Relaxed structures from a DFT study of these cases:
- Br in place of one Mo atom in the top plane of the stepped Mo(321) surface
- Br in place of one Mo atom 0.7 Å below the stepped Mo(321) surface
- Br in place of one Mo atom 2.3 Å below the stepped Mo(321) surface
- Br in place of one Mo atom 4.0 Å below the stepped Mo(321) surface

They can include metastable forms, forms that only their symmetry keeps from distorting, and reference structures, such as a clean host or a free molecule. Many lattices were held, and may come from another functional. Learned potentials proposed many of the starting structures, and made any amorphous part.

A slab (1 Br and 38 Mo atoms), relaxed in rev-vdW-DF2 with the first 12 atoms held:
39
Lattice="8.1806 0 0 -3.6358 6.802 0 0 0 23.6" pbc="T T F"
Mo 0.909 1.943 5.5
Mo 3.636 1.943 5.5
Mo 6.363 1.943 5.5
Mo 0 4.373 6.341
Mo 2.727 4.373 6.341
Mo 5.454 4.373 6.341
Mo 0 0 7.183
Mo 2.727 0 7.183
Mo 5.454 0 7.183
Mo -0.909 2.429 8.025
Mo 1.818 2.429 8.025
Mo 4.545 2.429 8.025
Mo -1.848 4.84 8.817
Mo 0.874 4.847 8.805
Mo 3.611 4.838 8.801
Mo 0.88 0.465 9.679
Mo 3.61 0.471 9.684
Mo 6.336 0.468 9.684
Mo -0.005 2.906 10.528
Mo 2.715 2.913 10.526
Mo 5.456 2.91 10.539
Mo -0.91 5.335 11.393
Mo 1.83 5.332 11.358
Mo 4.55 5.349 11.375
Mo 4.53 0.931 12.194
Mo 1.816 0.981 12.219
Mo 7.276 0.963 12.251
Mo 3.644 3.377 13.026
Mo 6.353 3.368 13.042
Mo 0.875 3.404 13.095
Mo -0.03 5.836 13.844
Mo -2.787 5.792 13.888
Mo 2.701 5.792 13.911
Mo -0.041 1.438 14.633
Mo 2.676 1.448 14.603
Mo 5.385 1.403 14.637
Mo 1.945 3.865 15.385
Mo 4.485 3.852 15.376
Br 6.55 2.506 16.733

A slab (1 Br and 38 Mo atoms), relaxed in rev-vdW-DF2 with the first 12 atoms held:
39
Lattice="8.1806 0 0 -3.6358 6.802 0 0 0 23.6" pbc="T T F"
Mo 0.909 1.943 5.5
Mo 3.636 1.943 5.5
Mo 6.363 1.943 5.5
Mo 0 4.373 6.341
Mo 2.727 4.373 6.341
Mo 5.454 4.373 6.341
Mo 0 0 7.183
Mo 2.727 0 7.183
Mo 5.454 0 7.183
Mo -0.909 2.429 8.025
Mo 1.818 2.429 8.025
Mo 4.545 2.429 8.025
Mo -1.849 4.842 8.812
Mo 0.874 4.848 8.808
Mo 3.606 4.836 8.803
Mo 0.877 0.46 9.673
Mo 3.606 0.469 9.681
Mo 6.328 0.47 9.69
Mo -0.01 2.906 10.512
Mo 2.716 2.906 10.52
Mo 5.454 2.914 10.541
Mo -0.91 5.338 11.392
Mo 1.828 5.339 11.366
Mo 4.546 5.348 11.37
Mo 4.542 0.946 12.237
Mo 1.81 0.966 12.214
Mo 7.28 0.96 12.227
Mo 3.639 3.403 13.031
Mo 0.872 3.395 13.062
Mo 6.357 3.365 13.056
Mo -2.781 5.798 13.876
Mo -0.03 5.802 13.872
Mo 2.691 5.802 13.907
Mo 2.679 1.424 14.58
Mo 5.388 1.446 14.612
Mo -0.051 1.432 14.652
Mo 1.818 3.762 15.368
Mo 4.442 3.859 15.35
Br -0.227 3.023 16.829

A slab (1 Br and 38 Mo atoms), relaxed in rev-vdW-DF2 with the first 12 atoms held:
39
Lattice="8.1806 0 0 -3.6358 6.802 0 0 0 23.6" pbc="T T F"
Mo 0.909 1.943 5.5
Mo 3.636 1.943 5.5
Mo 6.363 1.943 5.5
Mo 0 4.373 6.341
Mo 2.727 4.373 6.341
Mo 5.454 4.373 6.341
Mo 0 0 7.183
Mo 2.727 0 7.183
Mo 5.454 0 7.183
Mo -0.909 2.429 8.025
Mo 1.818 2.429 8.025
Mo 4.545 2.429 8.025
Mo -1.848 4.847 8.796
Mo 0.875 4.847 8.811
Mo 3.596 4.851 8.813
Mo 0.884 0.465 9.678
Mo 3.611 0.466 9.685
Mo 6.344 0.477 9.691
Mo -0.019 2.902 10.527
Mo 2.714 2.909 10.509
Mo 5.437 2.912 10.513
Mo -0.908 5.345 11.379
Mo 1.815 5.342 11.383
Mo 4.553 5.343 11.363
Mo 1.813 0.974 12.242
Mo 4.545 0.975 12.224
Mo 7.295 0.939 12.261
Mo 0.914 3.388 13.032
Mo 3.634 3.399 13.035
Mo 6.372 3.367 13.035
Mo 2.682 5.865 13.841
Mo -2.769 5.793 13.88
Mo -0.085 5.788 13.956
Mo 2.682 1.403 14.64
Mo 5.301 1.432 14.622
Mo -1.001 3.795 15.315
Mo 1.835 3.866 15.297
Mo 4.509 3.886 15.354
Br 0.612 1.858 16.514

A slab (1 Br and 38 Mo atoms), relaxed in rev-vdW-DF2 with the first 12 atoms held:
39
Lattice="8.1806 0 0 -3.6358 6.802 0 0 0 23.6" pbc="T T F"
Mo 0.909 1.943 5.5
Mo 3.636 1.943 5.5
Mo 6.363 1.943 5.5
Mo 0 4.373 6.341
Mo 2.727 4.373 6.341
Mo 5.454 4.373 6.341
Mo 0 0 7.183
Mo 2.727 0 7.183
Mo 5.454 0 7.183
Mo -0.909 2.429 8.025
Mo 1.818 2.429 8.025
Mo 4.545 2.429 8.025
Mo -1.849 4.846 8.803
Mo 0.876 4.847 8.806
Mo 3.598 4.852 8.811
Mo 0.883 0.465 9.682
Mo 3.611 0.47 9.691
Mo 6.347 0.473 9.692
Mo -0.022 2.901 10.525
Mo 2.711 2.913 10.508
Mo 5.437 2.914 10.52
Mo -0.907 5.341 11.369
Mo 1.816 5.338 11.378
Mo 4.547 5.345 11.375
Mo 1.803 0.978 12.24
Mo 4.548 0.967 12.182
Mo 7.293 0.953 12.268
Mo 0.904 3.392 13.05
Mo 3.631 3.384 13.032
Mo 6.37 3.373 13.038
Mo -2.769 5.774 13.875
Mo 2.657 5.837 13.878
Mo -0.058 5.854 13.915
Mo 5.334 1.42 14.645
Mo 2.727 1.456 14.601
Mo -0.873 3.837 15.286
Mo 1.777 3.867 15.35
Mo 4.417 3.935 15.376
Br 5.877 2.482 17.119

A slab (1 Br and 38 Mo atoms), relaxed in rev-vdW-DF2 with the first 12 atoms held:
39
Lattice="8.1806 0 0 -3.6358 6.802 0 0 0 23.6" pbc="T T F"
Mo 0.909 1.943 5.5
Mo 3.636 1.943 5.5
Mo 6.363 1.943 5.5
Mo 0 4.373 6.341
Mo 2.727 4.373 6.341
Mo 5.454 4.373 6.341
Mo 0 0 7.183
Mo 2.727 0 7.183
Mo 5.454 0 7.183
Mo -0.909 2.429 8.025
Mo 1.818 2.429 8.025
Mo 4.545 2.429 8.025
Mo -1.855 4.843 8.818
Mo 3.595 4.848 8.802
Mo 0.878 4.851 8.799
Mo 0.884 0.457 9.673
Mo 3.599 0.455 9.677
Mo 6.328 0.47 9.69
Mo 0.023 2.89 10.475
Mo 2.729 2.905 10.512
Mo 5.433 2.895 10.509
Mo -0.898 5.341 11.373
Mo 1.804 5.339 11.371
Mo 4.5 5.379 11.354
Mo 1.822 0.937 12.236
Mo 4.521 0.935 12.227
Mo 7.283 0.97 12.228
Mo 3.61 3.396 13.047
Br -1.726 3.467 13.042
Mo 0.951 3.368 13.053
Mo -2.794 5.823 13.92
Mo 2.711 5.834 13.931
Mo 0.033 5.824 14.014
Mo 5.339 1.411 14.601
Mo 0.004 1.367 14.679
Mo 2.656 1.406 14.683
Mo 4.364 3.821 15.369
Mo -0.761 3.87 15.391
Mo 1.772 3.806 15.465

A slab (1 Br and 38 Mo atoms), relaxed in rev-vdW-DF2 with the first 12 atoms held:
39
Lattice="8.1806 0 0 -3.6358 6.802 0 0 0 23.6" pbc="T T F"
Mo 0.909 1.943 5.5
Mo 3.636 1.943 5.5
Mo 6.363 1.943 5.5
Mo 0 4.373 6.341
Mo 2.727 4.373 6.341
Mo 5.454 4.373 6.341
Mo 0 0 7.183
Mo 2.727 0 7.183
Mo 5.454 0 7.183
Mo -0.909 2.429 8.025
Mo 1.818 2.429 8.025
Mo 4.545 2.429 8.025
Mo -1.831 4.841 8.756
Mo 0.878 4.847 8.815
Mo 3.584 4.834 8.782
Mo 0.884 0.464 9.69
Mo 3.605 0.47 9.683
Mo 6.294 0.497 9.667
Mo -0.028 2.904 10.53
Mo 2.688 2.89 10.517
Mo 5.44 2.919 10.526
Mo -0.856 5.344 11.391
Mo 1.795 5.348 11.393
Br 4.621 5.386 11.407
Mo 4.565 0.971 12.248
Mo 1.851 0.997 12.255
Mo 7.277 0.974 12.263
Mo -1.786 3.352 13.111
Mo 0.917 3.412 13.08
Mo 3.621 3.377 13.094
Mo -2.753 5.831 13.908
Mo -0.038 5.821 13.959
Mo 2.649 5.833 13.993
Mo -0.065 1.433 14.669
Mo 5.366 1.422 14.696
Mo 2.67 1.459 14.669
Mo 1.757 3.846 15.425
Mo -0.956 3.859 15.42
Mo 4.512 3.866 15.387
